Relaxed structures from a DFT study of these cases:
- MoCl5 adsorbed on a full inhibitor layer of butanethiol (bound by BuSH → C4H9S* + H*; 0.7 per nm²) on dried amorphous SiO2, with strained, exposed Si and 1.4 free OH per nm²
- the reaction MoCl5 → MoCl4* + Cl* at a full inhibitor layer of butanethiol (bound by BuSH → C4H9S* + H*; 0.7 per nm²) on dried amorphous SiO2, with strained, exposed Si and 1.4 free OH per nm²
- the reaction [C4H9S]* + MoCl5 → Cl* + [C4H9S]MoCl4 at a full inhibitor layer of butanethiol (bound by BuSH → C4H9S* + H*; 0.7 per nm²) on dried amorphous SiO2, with strained, exposed Si and 1.4 free OH per nm²

They can include metastable forms and reference structures, such as a clean host or a free molecule. Learned potentials proposed many of the starting structures, and made any amorphous part.

A slab (C4Cl5H18MoO58SSi29, net moment 1 μB), relaxed in r2SCAN+rVV10 with the first 34 atoms held:
116
Lattice="12.0481 0 0 -0.1842 12.0409 0 0 0 27.5" pbc="T T F"
H 6.495 8.504 6
H 1.397 2.37 6.221
H 5.891 4.253 6.189
H 11.44 11.547 6.235
O 0.269 11.591 6.618
O 0.771 2.226 6.933
O 8.161 3.645 7.092
H 10.633 4.226 7.212
Si 6.606 3.958 7.436
Si 6.571 8.685 7.449
Si 0.771 0.764 7.654
O 7.192 10.182 7.743
H 2.94 4.14 7.884
Si 9.444 3.98 8.027
O 5.941 2.668 8.148
O 7.549 7.546 8.092
O 5.076 8.57 8.086
O 2.237 0.405 8.21
O 6.488 5.182 8.481
O 9.145 0.083 8.704
O 11.695 0.874 8.784
O 9.067 5.368 8.81
O 3.884 10.753 8.875
O 9.703 2.679 8.951
Si 7.654 6.183 8.968
Si 7.948 10.878 9
Si 3.326 0.06 9.347
Si 10.2 1.178 9.301
Si 4.285 9.267 9.312
O 8.806 9.659 9.647
O 2.968 8.441 9.835
O 6.863 11.426 10.101
O 5.329 9.28 10.562
O 2.308 11.819 10.685
Si 3.089 4.316 9.33
O 3.143 5.905 9.508
Si 5.371 2.488 9.63
O 4.47 1.155 9.662
O 4.438 3.734 10.012
O 1.877 3.611 10.131
O 7.339 6.404 10.542
O 6.684 2.553 10.555
Si 2.86 7.038 10.596
O 10.44 1.15 10.892
O 1.386 6.769 11.216
Si 9.083 9.456 11.258
O 11.795 3.387 11.448
Si 1.357 3.36 11.641
O 10.539 10.047 11.585
O 9.127 3.245 11.694
O 4.06 7.134 11.69
Si 7.099 11.579 11.712
Si 7.717 2.437 11.761
Si 10.552 2.458 11.841
O 8.956 7.939 11.797
O 8.146 0.884 11.904
Si 7.66 6.97 12.023
Si 4.999 8.443 11.972
Si 1.948 0.305 12.106
O 7.998 10.309 12.124
O 1.943 1.94 12.195
O 0.245 11.863 12.282
O 6.402 7.875 12.544
O 1.761 4.611 12.62
Si 1.137 6.127 12.693
Si 11.328 10.705 12.825
O 5.887 11.755 12.785
O 4.202 9.406 13.002
O 6.961 2.839 13.106
O 7.944 5.806 13.113
O 11.652 6.051 13.224
O 2.637 11.612 13.246
O 10.862 2.002 13.357
O 0.151 9.509 13.46
O 1.833 7.253 13.655
O 10.277 11.445 13.858
Si 3.384 10.389 14.012
Si 10.306 0.935 14.418
Si 1.051 8.507 14.365
Si 5.891 11.827 14.451
Si 7.502 2.389 14.568
O 8.771 1.36 14.695
Si 8.214 5.453 14.7
Si 11.313 6.25 14.827
H 7.929 10.925 14.754
O 2.29 9.487 14.855
O 4.474 11.183 14.937
O 6.294 1.336 15.005
O 9.713 6.031 15.007
O 7.019 10.828 15.044
O 7.993 3.858 15.119
O -0.096 7.729 15.268
O 0.051 5.098 15.635
O 7.133 6.197 15.644
H 7.049 7.151 15.59
H 3.64 1.932 15.837
Cl 11.373 1.057 16.13
H 0.396 5.319 16.512
H 5.621 3.287 16.617
C 3.374 1.863 16.896
H 2.692 1.026 17.039
S 2.462 3.42 17.178
H 5.151 0.849 17.413
H 7.414 1.826 17.658
C 5.558 2.954 17.659
C 4.627 1.749 17.754
H 7.603 3.524 18.119
C 6.949 2.654 18.201
H 5.124 3.797 18.205
Cl 1.083 5.812 18.607
H 4.345 1.572 18.795
Cl 11.146 3.301 18.927
Mo 1.339 3.514 19.099
H 6.903 2.363 19.253
Cl 1.54 1.257 19.503
Cl 2.699 4.034 20.81

A slab (ClH9O58Si29), relaxed in r2SCAN+rVV10 with the first 34 atoms held:
97
Lattice="12.0481 0 0 -0.1842 12.0409 0 0 0 27.5" pbc="T T F"
H 6.495 8.504 6
H 1.397 2.37 6.221
H 5.891 4.253 6.189
H 11.44 11.547 6.235
O 0.269 11.591 6.618
O 0.771 2.226 6.933
O 8.161 3.645 7.092
H 10.633 4.226 7.212
Si 6.606 3.958 7.436
Si 6.571 8.685 7.449
Si 0.771 0.764 7.654
O 7.192 10.182 7.743
H 2.94 4.14 7.884
Si 9.444 3.98 8.027
O 5.941 2.668 8.148
O 7.549 7.546 8.092
O 5.076 8.57 8.086
O 2.237 0.405 8.21
O 6.488 5.182 8.481
O 9.145 0.083 8.704
O 11.695 0.874 8.784
O 9.067 5.368 8.81
O 3.884 10.753 8.875
O 9.703 2.679 8.951
Si 7.654 6.183 8.968
Si 7.948 10.878 9
Si 3.326 0.06 9.347
Si 10.2 1.178 9.301
Si 4.285 9.267 9.312
O 8.806 9.659 9.647
O 2.968 8.441 9.835
O 6.863 11.426 10.101
O 5.329 9.28 10.562
O 2.308 11.819 10.685
Si 3.093 4.312 9.328
O 3.151 5.903 9.499
Si 5.373 2.486 9.631
O 4.472 1.153 9.662
O 4.441 3.732 10.012
O 1.88 3.606 10.125
O 7.34 6.403 10.543
O 6.689 2.55 10.55
Si 2.864 7.033 10.586
O 10.44 1.147 10.893
O 1.385 6.763 11.195
Si 9.079 9.462 11.261
O 11.798 3.384 11.442
Si 1.36 3.353 11.635
O 10.531 10.054 11.597
O 9.129 3.246 11.692
O 4.063 7.127 11.682
Si 7.091 11.583 11.714
Si 7.718 2.438 11.76
Si 10.553 2.458 11.838
O 8.955 7.944 11.798
O 8.145 0.885 11.907
Si 7.662 6.972 12.021
Si 4.998 8.438 11.97
Si 1.949 0.299 12.11
O 7.99 10.311 12.126
O 1.94 1.933 12.192
O 0.247 11.854 12.292
O 6.401 7.869 12.545
O 1.769 4.609 12.606
Si 1.144 6.122 12.671
Si 11.318 10.709 12.84
O 5.879 11.765 12.785
O 4.199 9.394 13.001
O 6.956 2.851 13.099
O 7.962 5.813 13.115
O 11.661 6.035 13.212
O 2.638 11.597 13.242
O 10.863 2.006 13.355
O 0.12 9.504 13.49
O 1.831 7.255 13.63
O 10.269 11.457 13.872
Si 3.384 10.38 14.015
Si 10.288 0.951 14.419
Si 1.046 8.494 14.362
Si 5.881 11.837 14.455
Si 7.475 2.4 14.567
O 8.757 1.389 14.684
Si 8.206 5.457 14.704
H 7.918 10.903 14.673
Si 11.317 6.214 14.81
O 2.285 9.472 14.85
O 4.476 11.166 14.936
O 6.279 1.347 15.011
O 9.723 5.997 15.031
O 7.028 10.846 15.03
O 7.955 3.872 15.132
O -0.084 7.683 15.264
H 7.047 7.191 15.523
O 0.08 5.031 15.561
O 7.145 6.243 15.634
Cl 11.338 1.1 16.142
H 11.947 4.815 16.476
